Relaxed point defects in InAl2P3 (Cc)

Each is one defect in a periodic cell, named by the atoms that it adds and removes. Nearby atoms may have rearranged, and its site needn't be the most stable one. Unless it was free, the lattice is the bulk crystal's, which may come from another functional.

One P vacancy (Al16In8P23, charge +3), relaxed in r2SCAN:
47
Lattice="-5.7093 5.9588 6.4776 -5.7093 -5.9588 6.4776 8.0326 5.9588 6.4787" pbc="T T T"
In -1.37 -1.456 3.385
P -4.484 -2.813 5.636
P -4.688 0.971 5.628
P -1.065 3.099 5.666
P -1.081 -1.087 5.805
P -4.497 4.805 5.772
P 2.351 4.866 5.782
In -2.32 1.032 6.48
Al 1.185 2.968 6.472
Al -2.254 5.008 6.479
Al 4.597 4.952 6.458
P -5.773 -0.976 8.835
P -5.587 2.815 8.838
P 1.233 2.823 8.85
P -2.349 4.936 8.845
P 4.465 5.005 8.836
P -2.186 -3.067 8.858
P -2.231 1.105 8.998
P 1.206 7.073 9.001
Al -6.837 0.977 9.706
Al 0.007 0.978 9.684
Al 3.438 3.016 9.695
In 0.084 4.912 9.705
In -3.393 -1.01 9.759
Al -3.389 3.002 9.759
Al 3.423 6.945 9.756
Al -7.118 -2.512 9.885
Al -2.899 6.912 9.88
P -6.929 0.984 12.08
P -0.107 0.979 12.086
P -3.328 3.1 12.116
P -3.54 6.939 12.092
P 0.087 9.071 12.099
P 0.055 4.858 12.234
In 2.337 1.002 12.496
Al -1.108 2.961 12.937
Al -4.524 4.942 12.948
Al 2.276 4.979 12.938
Al 2.287 8.879 12.938
In -4.539 1.037 12.959
Al -7.966 2.914 12.96
In -1.103 6.996 12.962
P -1.042 2.8 15.33
P -4.636 4.985 15.319
P -1.053 7.075 15.487
Al -5.648 3.034 16.197
In -2.252 4.929 16.156

One P vacancy (Al16In8P23, charge -3), relaxed in r2SCAN:
47
Lattice="-5.7093 5.9588 6.4776 -5.7093 -5.9588 6.4776 8.0326 5.9588 6.4787" pbc="T T T"
In -0.686 -0.729 3.059
Al -0.619 2.75 3.072
Al 1.618 1.15 3.305
P -4.521 -2.874 5.614
P -4.648 0.988 5.567
P -1.062 3.15 5.578
P -1.09 -1.164 5.715
P 2.137 0.977 5.678
P 2.352 4.83 5.746
P -4.604 4.923 5.809
Al -5.678 -0.985 6.445
In -2.213 1.018 6.396
Al -2.315 -3.014 6.488
Al -5.687 2.936 6.478
Al 1.114 2.95 6.514
Al -2.35 4.951 6.506
Al 4.604 4.976 6.474
In -5.859 -4.818 6.961
P -5.773 -0.968 8.826
P -2.322 -3.206 8.892
P -2.179 1.147 8.949
P -5.64 2.785 8.86
P 1.238 2.915 8.898
P 4.667 4.97 8.852
P -2.563 5.129 8.896
P 1.232 7.056 8.991
In -3.366 -1.002 9.654
Al -6.849 0.962 9.706
Al 0.067 0.982 9.696
Al -3.421 3.036 9.679
Al 3.526 3.064 9.732
In -0.104 4.971 9.698
Al 3.544 6.905 9.664
Al -0.047 8.93 9.707
P -0.085 0.954 12.039
P -6.97 0.962 12.098
P -3.333 3.109 12.106
P 0.082 9.034 12.1
P 0.067 4.842 12.241
In -4.557 1.013 12.923
Al -1.088 2.887 12.957
Al -4.596 4.948 12.982
In -1.156 6.966 12.964
P -0.821 2.752 15.349
P -4.624 4.908 15.36
P -1.079 7.034 15.5
In -2.158 4.81 16.239

One P vacancy (Al16In8P23, charge +1), relaxed in r2SCAN:
47
Lattice="-5.7093 5.9588 6.4776 -5.7093 -5.9588 6.4776 8.0326 5.9588 6.4787" pbc="T T T"
In -0.963 -0.771 2.983
P -1.058 -1.071 5.59
P -4.67 0.937 5.627
P -1.064 3.076 5.639
P -4.569 -2.967 5.749
P -4.546 4.838 5.787
P 2.347 4.844 5.769
Al -2.294 4.98 6.436
In -2.272 0.97 6.475
Al -5.702 2.898 6.471
Al 1.18 2.942 6.477
Al 4.581 4.956 6.507
In -5.749 -5.071 6.875
P -2.205 -3.09 8.791
P -5.795 -0.928 8.846
P -5.625 2.886 8.844
P -2.346 4.925 8.815
P 1.255 2.828 8.866
P 4.535 4.964 8.894
P -2.187 1.091 9.012
P 1.211 7.058 8.995
In -3.392 -1.028 9.729
Al -6.858 1.051 9.693
Al -3.417 2.981 9.705
In 0.063 4.91 9.708
Al -3.183 6.901 9.718
Al 3.452 6.898 9.737
Al -7.072 -2.594 9.826
Al 0.062 0.97 9.759
Al 3.469 2.985 9.792
P -3.543 6.933 12.043
P -6.941 0.977 12.063
P -3.332 3.095 12.088
P 0.093 9.067 12.1
P -0.031 0.951 12.163
P 0.056 4.836 12.236
In -4.55 1.026 12.938
Al -1.112 2.915 12.938
Al -7.982 2.96 12.855
Al -4.567 4.946 12.911
Al 2.302 4.936 12.944
In -1.112 6.988 12.921
P -1.079 2.826 15.347
P -4.667 4.964 15.3
P -1.077 7.063 15.462
Al -5.678 3.008 16.199
In -2.294 4.967 16.21

One P vacancy (Al16In8P23, charge -1), relaxed in r2SCAN:
47
Lattice="-5.7093 5.9588 6.4776 -5.7093 -5.9588 6.4776 8.0326 5.9588 6.4787" pbc="T T T"
In -0.601 -0.805 3.207
P -1.043 3.04 5.407
P -4.518 -2.818 5.628
P -4.647 1.056 5.585
P -1.082 -1.171 5.761
P 2.376 4.831 5.759
P -4.643 5.056 5.956
In -2.227 0.998 6.424
Al 1.141 2.924 6.423
Al -2.313 4.9 6.386
Al -5.704 2.997 6.494
Al 4.628 5.002 6.514
In -5.871 -4.551 7.074
P -5.777 -0.899 8.805
P 1.295 2.852 8.83
P -2.327 4.845 8.789
P -2.372 -3.318 8.871
P -5.62 2.791 8.861
P 4.737 5.054 8.897
P -2.159 1.053 8.981
P 1.222 7.044 8.99
Al -6.805 -2.949 9.37
In -3.38 -1.089 9.679
Al -6.868 0.998 9.704
Al -3.404 2.919 9.682
Al 3.559 3.096 9.712
In 0.049 4.899 9.699
Al -3.659 6.62 9.695
Al 3.512 6.952 9.689
Al -0.074 8.892 9.73
Al 0.082 0.996 9.755
P -6.962 0.938 12.077
P -0.045 1.018 12.149
P -3.369 3.101 12.078
P -3.556 6.881 12.085
P 0.074 9.06 12.111
P 0.08 4.853 12.233
In -4.558 1 12.923
Al -8.024 2.898 12.948
Al 2.355 5.048 12.912
In -1.138 6.975 12.942
Al -1.16 2.958 12.951
Al -4.588 4.932 13.009
P -1.111 2.938 15.352
P -4.704 4.915 15.388
P -1.091 7.063 15.485
In -2.326 4.994 16.349

One P vacancy (Al16In8P23, charge +2, atomic moments summing to 0.3 μB), relaxed in r2SCAN:
47
Lattice="-5.7093 5.9588 6.4776 -5.7093 -5.9588 6.4776 8.0326 5.9588 6.4787" pbc="T T T"
In -1.216 -1.19 3.227
P -4.675 0.96 5.622
P -1.057 3.083 5.641
P -4.522 -2.877 5.682
P -1.069 -1.081 5.73
P -4.518 4.821 5.783
P 2.346 4.856 5.767
Al -2.269 4.986 6.45
In -5.715 -4.988 6.506
In -2.295 1.014 6.484
Al 1.185 2.953 6.473
Al 4.584 4.959 6.472
P -2.195 -3.076 8.822
P -5.782 -0.951 8.833
P -5.592 2.826 8.835
P -2.343 4.931 8.823
P 1.244 2.827 8.856
P 4.47 4.982 8.854
P -2.197 1.1 9.012
P 1.207 7.072 8.996
In -3.392 -1.015 9.734
Al -6.856 1.003 9.704
Al 0.049 0.977 9.73
Al -3.389 2.996 9.733
Al 3.447 2.988 9.748
In 0.075 4.916 9.705
Al 3.436 6.934 9.741
Al -7.068 -2.59 9.831
Al -3.077 6.911 9.775
P -6.937 0.981 12.072
P -0.071 0.97 12.13
P -3.332 3.102 12.101
P -3.538 6.938 12.061
P 0.091 9.073 12.098
P 0.058 4.847 12.231
In -4.544 1.032 12.946
Al -7.978 2.936 12.91
Al -1.114 2.942 12.94
Al -4.536 4.951 12.936
Al 2.293 4.965 12.935
In -1.105 6.991 12.931
Al 2.31 8.87 12.936
P -1.065 2.826 15.339
P -4.646 4.978 15.313
P -1.064 7.072 15.465
Al -5.665 3.025 16.196
In -2.27 4.963 16.196

One P vacancy (Al16In8P23, charge -2, atomic moments summing to 0.5 μB), relaxed in r2SCAN:
47
Lattice="-5.7093 5.9588 6.4776 -5.7093 -5.9588 6.4776 8.0326 5.9588 6.4787" pbc="T T T"
In -0.785 -0.77 2.986
Al 1.649 1.228 3.204
Al -0.664 2.856 3.209
P -4.641 0.951 5.585
P 2.11 0.995 5.609
P -1.056 3.144 5.635
P -4.551 -2.926 5.684
P -1.078 -1.131 5.656
P -4.56 4.835 5.752
P 2.349 4.837 5.753
In -2.214 1.008 6.432
Al -2.3 -2.996 6.464
Al -5.699 -1.001 6.47
Al -5.69 2.893 6.474
Al 1.133 2.949 6.528
Al -2.335 4.968 6.505
Al 4.592 4.954 6.497
In -5.764 -5.018 6.878
P -5.777 -0.938 8.848
P -2.289 -3.15 8.864
P -5.629 2.784 8.851
P 1.217 2.916 8.914
P 4.606 4.939 8.876
P -2.576 5.155 8.885
P -2.16 1.156 8.986
P 1.235 7.068 8.995
In -3.367 -0.981 9.67
Al -6.866 0.986 9.703
Al 0.086 0.977 9.728
Al -3.414 3.053 9.686
In -0.11 4.993 9.702
Al 3.54 6.903 9.681
Al 3.478 3.027 9.769
P -0.044 0.942 12.105
P -6.973 0.975 12.091
P -3.319 3.109 12.109
P 0.087 9.038 12.098
P 0.057 4.849 12.245
In -4.557 1.023 12.925
Al -4.587 4.96 12.95
In -1.181 6.979 12.928
Al -1.075 2.893 12.972
P -4.617 4.925 15.338
P -0.802 2.741 15.36
P -1.097 7.046 15.476
Al -5.735 2.99 16.184
In -2.149 4.814 16.179

One Al vacancy (Al15In8P24, charge -3), relaxed in r2SCAN:
47
Lattice="-5.7093 5.9588 6.4776 -5.7093 -5.9588 6.4776 8.0326 5.9588 6.4787" pbc="T T T"
P -0.03 1.319 2.597
In -1.032 -0.909 3.172
P -4.492 -2.837 5.648
P -4.646 0.986 5.567
P -1.021 3.146 5.581
P -1.103 -1.089 5.743
P -4.499 4.848 5.744
P 2.356 4.83 5.756
In -2.217 1.134 6.448
Al -5.677 2.933 6.463
Al 1.087 2.958 6.517
Al -2.229 4.898 6.489
Al 4.595 4.985 6.485
In -5.67 -4.94 6.595
Al -5.682 -0.944 6.552
P -2.218 -3.117 8.874
P -5.869 -1.107 8.866
P -5.669 2.843 8.852
P 1.282 2.838 8.91
P -2.398 4.989 8.876
P 4.524 4.981 8.864
P -2.224 1.106 9.018
P 1.173 7.04 9.005
Al 3.459 7.004 9.644
In -3.51 -1.017 9.66
Al -6.79 0.892 9.659
Al 0.019 0.992 9.735
Al -3.441 3.014 9.688
Al 3.513 3.015 9.748
In -0.002 4.898 9.726
Al -3.525 6.943 9.685
P -6.955 0.964 12.074
P -0.051 0.987 12.108
P -3.364 3.121 12.076
P -3.525 6.964 12.104
P 0.099 9.068 12.103
P 0.087 4.822 12.258
In -4.553 1.016 12.936
Al -4.575 4.986 12.946
Al -7.967 2.942 12.951
Al -1.157 2.922 13.015
In -1.116 6.966 12.954
P -0.987 2.805 15.316
P -4.654 4.987 15.336
P -1.047 7.042 15.493
In -2.196 4.82 16.141
Al -5.703 3.018 16.182

One Al vacancy (Al15In8P24, charge -2, atomic moments summing to 0.5 μB), loosely relaxed in r2SCAN:
47
Lattice="-5.7093 5.9588 6.4776 -5.7093 -5.9588 6.4776 8.0326 5.9588 6.4787" pbc="T T T"
P -0.013 1.309 2.648
In -1.043 -0.92 3.159
P -4.512 -2.841 5.638
P -4.694 0.961 5.575
P -1.084 -1.121 5.723
P -1.02 3.112 5.739
P -4.545 4.87 5.742
P 2.384 4.865 5.727
In -2.283 1.014 6.412
Al -2.292 4.989 6.44
Al -5.689 2.933 6.466
Al 1.221 2.947 6.476
Al 4.612 4.988 6.486
In -5.703 -4.91 6.613
Al -5.71 -0.984 6.577
P -5.665 2.847 8.845
P -2.378 4.962 8.833
P -2.208 -3.111 8.864
P -5.864 -1.085 8.925
P 1.268 2.853 8.882
P 4.516 4.992 8.862
P -2.201 1.131 8.977
P 1.168 7.032 9.013
In -3.482 -1.005 9.638
Al 3.45 7.005 9.646
Al -6.806 0.925 9.668
Al 0.032 0.997 9.724
Al -3.442 3.015 9.678
Al 3.513 3.019 9.724
In -0.002 4.904 9.741
Al -3.491 6.937 9.664
P -6.942 0.997 12.069
P -0.062 1.004 12.11
P -3.353 3.117 12.069
P -3.489 6.926 12.079
P 0.098 9.068 12.099
P 0.075 4.808 12.274
In -4.544 1.029 12.95
Al -7.988 2.946 12.949
Al -1.16 2.92 13.049
Al -4.563 4.974 12.951
In -1.096 6.966 12.96
P -4.661 4.99 15.335
P -0.982 2.811 15.361
P -1.058 7.036 15.493
In -2.214 4.823 16.133
Al -5.696 3.017 16.181

One In vacancy (Al16In7P24, charge -3), relaxed in r2SCAN:
47
Lattice="-5.7093 5.9588 6.4776 -5.7093 -5.9588 6.4776 8.0326 5.9588 6.4787" pbc="T T T"
P 0.068 1.141 2.282
In -1.073 -0.901 3.17
Al -1.082 2.923 3.216
P -4.707 0.966 5.617
P -1.069 3.118 5.63
P -4.575 -3.021 5.682
P -1.085 -1.132 5.743
P 2.349 4.819 5.771
P -4.627 5.043 5.871
Al -2.371 -3.018 6.428
Al -5.646 -1.097 6.435
In -2.285 1.014 6.438
Al -5.626 3.025 6.437
Al -2.389 4.95 6.445
Al 4.629 5.055 6.441
Al 1.149 2.918 6.503
P -5.817 -0.997 8.842
P 4.506 4.967 8.838
P -2.197 -3.128 8.852
P 1.251 2.821 8.891
P -5.646 2.858 8.856
P -2.383 4.988 8.858
P -2.216 1.113 8.986
P 1.216 7.064 9.005
In -3.412 -1.038 9.698
Al -6.844 0.985 9.709
Al -3.423 3.021 9.712
In 0.021 4.905 9.723
Al 3.485 6.937 9.716
Al -3.523 6.96 9.683
Al 0.01 0.982 9.831
Al 3.489 3.032 9.828
P -6.962 0.965 12.097
P -3.332 3.123 12.114
P -3.494 6.933 12.093
P 0.114 9.083 12.112
P 0.065 0.966 12.154
P 0.089 4.818 12.261
In -4.553 1.02 12.931
Al -1.067 2.838 12.933
Al -4.562 4.977 12.972
In -1.078 6.982 12.957
P -1.033 2.853 15.347
P -4.632 4.992 15.355
P -1.065 7.065 15.495
Al -5.686 3.031 16.202
In -2.23 4.918 16.34

One In vacancy (Al16In7P24, charge -2, atomic moments summing to 0.5 μB), relaxed in r2SCAN:
47
Lattice="-5.7093 5.9588 6.4776 -5.7093 -5.9588 6.4776 8.0326 5.9588 6.4787" pbc="T T T"
P 0.084 1.122 2.409
In -1.12 -0.994 3.146
P -4.701 0.97 5.617
P -1.063 3.089 5.595
P -4.578 -3.009 5.726
P -1.079 -1.111 5.72
P 2.343 4.822 5.773
P -4.627 5.037 5.905
Al -2.351 -3.012 6.42
Al -5.66 -1.07 6.438
In -2.29 1.015 6.45
Al -5.639 3.013 6.436
Al -2.372 4.938 6.424
Al 4.616 5.045 6.448
Al 1.151 2.917 6.487
P -2.167 -3.101 8.836
P -5.808 -0.969 8.834
P -5.635 2.835 8.846
P -2.347 4.956 8.834
P 1.243 2.809 8.884
P 4.476 4.953 8.851
P -2.206 1.109 8.996
P 1.22 7.065 9.003
Al -3.399 6.946 9.643
Al -6.844 -2.954 9.654
In -3.407 -1.034 9.709
Al -6.857 0.987 9.713
Al -3.415 3.014 9.716
In 0.046 4.904 9.724
Al 3.481 6.941 9.723
Al 0.019 0.981 9.849
Al 3.46 3.002 9.84
P -6.963 0.965 12.093
P -3.339 3.122 12.109
P -3.506 6.934 12.059
P 0.108 9.085 12.114
P 0.063 0.968 12.191
P 0.081 4.82 12.26
In -4.554 1.022 12.931
Al -1.084 2.849 12.932
In -1.085 6.984 12.939
Al -4.556 4.979 12.957
P -1.065 2.875 15.348
P -4.636 5.004 15.35
P -1.077 7.066 15.486
Al -5.665 3.035 16.204
In -2.256 4.951 16.352

One interstitial P atom (Al16In8P25, charge +1), loosely relaxed in r2SCAN:
49
Lattice="-5.7093 5.9588 6.4776 -5.7093 -5.9588 6.4776 8.0326 5.9588 6.4787" pbc="T T T"
P 0.024 1.157 2.548
In -1.129 -1 3.227
P -1.396 3.315 5.369
P -4.66 1.052 5.599
P 2.21 4.926 5.673
P -4.465 -2.837 5.775
P -1.086 -1.045 5.765
P -4.664 4.943 5.765
In -2.246 1.11 6.43
Al -2.442 5.161 6.439
Al -2.248 -2.949 6.542
P 0.243 4.185 6.508
Al 4.496 4.873 6.575
Al 1.594 2.482 7.019
P -5.791 -0.899 8.798
P -2.395 5.034 8.824
P -2.177 -3.084 8.907
P -5.641 2.883 8.853
P 4.472 4.951 8.929
P -2.183 1.193 8.968
P 1.215 7.068 8.995
P 1.392 2.707 9.291
Al -6.894 -2.855 9.51
In -3.391 -0.97 9.592
In 0.039 4.897 9.616
Al -6.831 1.03 9.715
Al -3.426 3.079 9.672
Al -3.433 6.999 9.699
Al 3.452 6.959 9.712
Al -0.007 0.888 9.825
Al 0.031 8.957 9.757
Al 3.616 2.978 9.922
P -3.333 3.192 12.044
P -6.963 1.092 12.075
P -3.38 6.824 12.096
P 0.062 9.053 12.134
P -0.228 0.912 12.172
P 0.129 4.789 12.184
In -4.562 1.203 12.95
Al -1.155 2.955 12.925
Al 2.35 5.031 12.916
In 2.195 1.084 12.972
Al -4.571 4.958 12.979
In -0.978 6.896 12.969
Al 2.293 8.939 12.962
P -1.102 2.864 15.287
P -4.662 4.95 15.348
P -1.03 7.047 15.5
In -2.263 4.941 16.202

One interstitial P atom (Al16In8P25, charge +3), loosely relaxed in r2SCAN:
49
Lattice="-5.7093 5.9588 6.4776 -5.7093 -5.9588 6.4776 8.0326 5.9588 6.4787" pbc="T T T"
P 0.07 1.174 2.564
In -1.08 -0.958 3.161
P -1.074 3.156 5.619
P -4.479 -2.828 5.668
P -4.542 4.858 5.742
P 2.308 4.745 5.818
P -1.075 -1.045 5.907
In -2.612 1.263 6.179
Al -2.296 5.029 6.45
In -5.644 -4.918 6.519
Al 1.122 2.795 6.545
Al 4.536 4.925 6.545
P -0.332 0.395 7.501
P -2.342 4.991 8.816
P -2.214 -3.158 8.897
P -5.8 -0.944 8.878
P -2.098 0.937 8.913
P -5.595 2.862 8.879
P 1.27 2.867 8.936
P 4.513 4.997 8.926
P 1.187 7.094 8.957
Al -3.328 3.026 9.596
Al -6.865 -2.888 9.707
Al -6.84 1.019 9.716
In 0.036 4.963 9.722
Al -3.406 6.909 9.729
Al 3.402 6.969 9.676
In -3.434 -1.143 9.769
Al 3.491 3.049 9.779
Al 0.125 1.108 9.995
P -3.252 2.885 11.984
P 3.1 6.935 12.048
P -6.956 1.021 12.076
P -3.449 6.877 12.092
P 0.063 9.113 12.093
P 0.054 4.815 12.246
P -0.053 0.931 12.269
Al -4.308 4.79 12.747
In -4.591 0.922 12.93
In -1.048 6.985 12.93
Al -8.003 2.912 13.031
Al -1.094 2.923 12.989
Al 2.268 4.913 12.999
Al 2.245 8.967 12.967
P -4.709 4.989 15.262
P -1.079 2.876 15.365
P -1.032 7.149 15.451
Al -5.736 2.992 16.204
In -2.134 5.031 16.183

One interstitial P atom (Al16In8P25, charge -1), loosely relaxed in r2SCAN:
49
Lattice="-5.7093 5.9588 6.4776 -5.7093 -5.9588 6.4776 8.0326 5.9588 6.4787" pbc="T T T"
P -0.008 1.16 2.457
In -1.085 -1.003 3.19
P -1.227 3.12 5.443
P -4.709 0.961 5.582
P -1.097 -1.1 5.734
P 2.329 4.82 5.694
P -4.592 4.862 5.716
P -4.346 -2.86 5.782
Al 1.043 2.941 6.149
Al -2.345 4.978 6.415
In -2.301 1.03 6.463
Al 4.536 4.898 6.499
P 0.339 2.895 8.303
P -5.848 -1.033 8.768
P -5.667 2.826 8.83
P -2.559 5.006 8.782
P -2.156 -3.147 8.91
P 4.538 4.966 8.863
P -2.315 1.047 8.999
P 1.194 7.048 8.968
Al -6.999 -2.939 9.577
In -3.468 -1.08 9.631
In -0.15 5.004 9.627
Al -6.803 0.927 9.675
Al -0.029 1 9.742
Al -3.464 2.995 9.67
Al 3.425 6.9 9.694
Al -3.494 6.961 9.655
Al 3.835 2.986 9.887
P 1.63 2.738 10.046
P -3.523 6.928 12.026
P -0.211 0.9 12.13
P -6.931 0.954 12.064
P -3.398 3.124 12.054
P 0.087 9.05 12.097
P 0.007 4.833 12.171
In -4.533 1.001 12.907
In 2.242 1.059 12.852
Al -1.189 2.919 12.896
Al 2.29 4.924 12.854
Al -4.584 4.995 12.926
In -1.129 6.966 12.927
Al 2.303 8.883 12.929
Al -7.873 2.916 13.035
P -1.174 2.838 15.266
P -4.696 5.013 15.3
P -0.98 7.006 15.452
In -2.308 4.956 16.149
Al -5.656 3.028 16.198

One interstitial P atom (Al16In8P25, charge -3), loosely relaxed in r2SCAN:
49
Lattice="-5.7093 5.9588 6.4776 -5.7093 -5.9588 6.4776 8.0326 5.9588 6.4787" pbc="T T T"
P 0.09 1.06 2.492
In -1.056 -1.116 3.236
Al -1.225 2.886 3.191
P -0.567 3.917 5.144
In -2.23 1.174 5.256
P -4.831 0.959 5.557
P -4.489 -2.818 5.669
P 2.113 1.035 5.721
P -1.066 -1.156 5.775
P -4.482 4.735 5.794
P 2.357 4.836 5.845
In -5.571 -4.981 6.472
Al 4.596 5.015 6.503
Al 0.911 2.898 6.628
Al -2.234 4.664 6.629
P -1.515 2.356 7.309
P -5.851 -1.032 8.773
P -2.221 -3.048 8.926
P -5.615 2.733 8.883
P 4.542 4.996 8.88
P 1.306 2.903 8.998
P -2.453 5.08 8.999
P 1.156 7.091 8.989
P -2.17 1.23 9.161
In -3.471 -0.955 9.745
In -0.024 4.957 9.739
Al 3.413 6.955 9.698
Al -6.863 0.881 9.797
Al 0.059 1.052 9.832
Al -3.432 3.082 9.82
Al 3.52 3.059 9.78
Al -3.445 7.037 9.826
P 0.067 9.084 12.146
P -7.104 0.939 12.181
P 0.018 0.997 12.185
P -3.42 3.109 12.178
P 0.007 4.857 12.259
In -4.671 0.987 12.927
Al -1.17 2.935 12.917
Al 2.261 4.998 12.918
Al -7.975 2.96 13
Al -4.599 4.984 13.01
In -1.167 7.006 12.978
Al 2.282 8.829 12.979
P -1.121 2.851 15.265
P -4.669 5.022 15.398
P -1.058 7.075 15.519
Al -5.711 3.047 16.235
In -2.243 4.917 16.207

One interstitial P atom (Al16In8P25, charge +2, atomic moments summing to 0.5 μB), loosely relaxed in r2SCAN:
49
Lattice="-5.7093 5.9588 6.4776 -5.7093 -5.9588 6.4776 8.0326 5.9588 6.4787" pbc="T T T"
P 0.088 1.167 2.559
In -1.093 -0.962 3.179
P -1.079 3.164 5.6
P -4.486 -2.832 5.657
P 2.291 4.732 5.821
P -4.525 4.861 5.753
P -1.094 -1.077 5.852
In -2.58 1.249 6.191
In -5.655 -4.923 6.517
Al 4.526 4.93 6.528
Al -2.281 5.026 6.452
Al 1.09 2.762 6.556
P -0.467 0.246 7.574
P -2.332 4.993 8.821
P -2.195 -3.133 8.886
P -5.798 -0.942 8.863
P -2.148 0.968 8.943
P -5.602 2.869 8.872
P 1.27 2.865 8.939
P 4.509 5.001 8.904
P 1.191 7.095 8.954
Al -3.344 3.035 9.618
Al -6.847 -2.891 9.696
Al -6.838 1.021 9.711
In 0.049 4.961 9.718
Al -3.383 6.926 9.722
Al 3.41 6.972 9.665
In -3.437 -1.124 9.773
Al 3.491 3.051 9.764
Al 0.132 1.085 9.965
P -3.261 2.932 12.007
P 3.123 6.95 12.034
P -6.95 1.018 12.072
P -3.443 6.889 12.083
P 0.071 9.111 12.1
P 0.061 4.828 12.246
P -0.061 0.94 12.251
Al -4.334 4.834 12.791
In -4.575 0.937 12.922
In -1.056 6.995 12.939
Al -8.002 2.917 13.009
Al -1.092 2.932 12.986
Al 2.282 4.931 12.983
Al 2.261 8.968 12.965
P -4.659 4.979 15.311
P -1.053 2.869 15.361
P -1.032 7.136 15.463
Al -5.707 3.008 16.208
In -2.149 5.003 16.188

One interstitial P atom (Al16In8P25, charge -2, atomic moments summing to 0.4 μB), loosely relaxed in r2SCAN:
49
Lattice="-5.7093 5.9588 6.4776 -5.7093 -5.9588 6.4776 8.0326 5.9588 6.4787" pbc="T T T"
P 0.088 1.092 2.484
In -1.071 -1.091 3.185
P -0.784 3.593 5.141
In -2.18 1.166 5.401
P -4.767 0.989 5.5
P -4.474 -2.835 5.661
P -1.061 -1.175 5.723
P 2.113 1.044 5.724
P -4.488 4.749 5.79
P 2.295 4.804 5.832
In -5.586 -4.983 6.466
Al 4.553 4.986 6.488
Al 0.876 2.87 6.649
Al -2.27 4.625 6.655
P -1.582 2.278 7.482
P -5.798 -0.935 8.718
P -2.21 -3.049 8.903
P -5.604 2.764 8.867
P 4.53 4.994 8.861
P 1.3 2.913 9.01
P -2.446 5.1 9.011
P 1.155 7.101 8.977
P -2.175 1.242 9.34
Al -6.867 -2.943 9.457
Al 3.404 6.956 9.647
In -3.458 -0.982 9.741
Al -6.863 0.928 9.779
Al 3.519 3.059 9.776
In -0.016 4.974 9.752
Al -3.446 7.057 9.831
Al 0.087 1.06 9.874
Al -3.446 3.128 9.857
P 0.066 9.078 12.137
P -7.057 0.871 12.165
P 0.003 0.978 12.216
P -3.412 3.143 12.21
P 0.035 4.873 12.269
In -4.636 1.005 12.921
Al -1.152 2.944 12.916
Al 2.315 5.017 12.867
Al -7.96 2.918 12.977
Al -4.604 5.009 13.022
In -1.168 7.01 12.982
Al 2.293 8.841 12.959
P -1.101 2.86 15.267
P -4.673 5.04 15.405
P -1.059 7.079 15.517
Al -5.704 3.057 16.229
In -2.242 4.926 16.208

One interstitial Al atom (Al17In8P24, charge +3), relaxed in r2SCAN:
49
Lattice="-5.7093 5.9588 6.4776 -5.7093 -5.9588 6.4776 8.0326 5.9588 6.4787" pbc="T T T"
P 0.084 1.02 2.484
In -1.348 -1.044 3.385
P -4.472 -2.791 5.606
P -4.656 0.951 5.604
P -1.033 3.066 5.601
P -1.084 -1.115 5.841
P 2.35 4.838 5.766
P -4.511 4.855 5.781
Al -2.173 4.963 6.393
In -2.28 1.035 6.479
Al 1.179 2.938 6.481
Al 4.589 4.963 6.461
Al -4.619 4.971 8.129
P -5.794 -0.982 8.843
P -5.605 2.902 8.847
P -2.371 4.974 8.841
P 4.43 4.986 8.825
P -2.195 -3.096 8.868
P 1.217 2.82 8.859
P -2.222 1.075 8.993
P 1.19 7.086 8.989
Al -6.861 -2.911 9.712
In -3.409 -1.038 9.729
Al -6.874 0.938 9.734
Al 0.011 0.976 9.711
Al 3.43 3.027 9.706
Al 3.421 6.95 9.715
Al -3.332 2.935 9.809
In 0.176 4.924 9.766
Al -3.345 7.021 9.799
P -6.918 1.006 12.087
P -0.119 0.976 12.079
P -3.338 3.111 12.146
P -3.503 6.93 12.129
P 0.083 9.072 12.099
P 0.059 4.843 12.265
In 2.255 1.171 12.8
In -4.521 1.007 12.946
In -1.102 6.993 12.943
Al 2.284 8.816 12.866
Al -7.987 2.925 12.977
Al -1.12 2.934 12.965
Al -4.537 4.97 12.97
Al 2.303 4.982 12.954
P -4.645 4.976 15.347
P -1.029 2.82 15.356
P -1.051 7.104 15.482
In -2.227 4.945 16.045
Al -5.689 3.024 16.2

One interstitial In atom (Al16In9P24, charge +3), loosely relaxed in r2SCAN:
49
Lattice="-5.7093 5.9588 6.4776 -5.7093 -5.9588 6.4776 8.0326 5.9588 6.4787" pbc="T T T"
P 0.056 1.184 2.526
In -1.391 -1.039 3.41
P -4.452 -2.774 5.593
P -4.632 0.917 5.579
P -1.029 3.075 5.624
P -4.488 4.826 5.693
P -1.07 -1.121 5.846
P 2.36 4.837 5.765
Al -2.167 4.96 6.421
Al 4.604 4.958 6.44
In -2.267 1.033 6.481
Al 1.188 2.942 6.486
In -4.723 4.989 8.16
P 4.424 4.983 8.798
P -2.183 -3.08 8.869
P -5.797 -0.971 8.856
P -5.614 2.748 8.855
P 1.22 2.83 8.862
P -2.325 4.976 8.879
P -2.206 1.06 8.991
P 1.196 7.08 8.989
Al -6.915 -2.851 9.748
In -3.41 -1.036 9.733
Al 0.021 0.979 9.703
Al 3.434 3.025 9.697
Al 3.429 6.951 9.696
Al -6.919 0.911 9.766
Al -3.321 2.902 9.814
In 0.188 4.928 9.78
Al -3.338 7.061 9.817
P -6.919 0.998 12.108
P -0.111 0.977 12.068
P -3.331 3.099 12.147
P -3.493 6.936 12.14
P 0.097 9.064 12.087
P 0.071 4.842 12.274
In 2.261 1.207 12.783
Al 2.3 8.766 12.838
In -4.519 1.001 12.947
In -1.089 6.996 12.937
Al -7.979 2.922 12.983
Al -1.112 2.93 12.96
Al -4.524 4.967 12.954
Al 2.31 4.977 12.965
P -1.049 2.838 15.348
P -4.669 4.976 15.323
P -1.07 7.093 15.474
In -2.271 4.952 16.004
Al -5.68 3.021 16.193
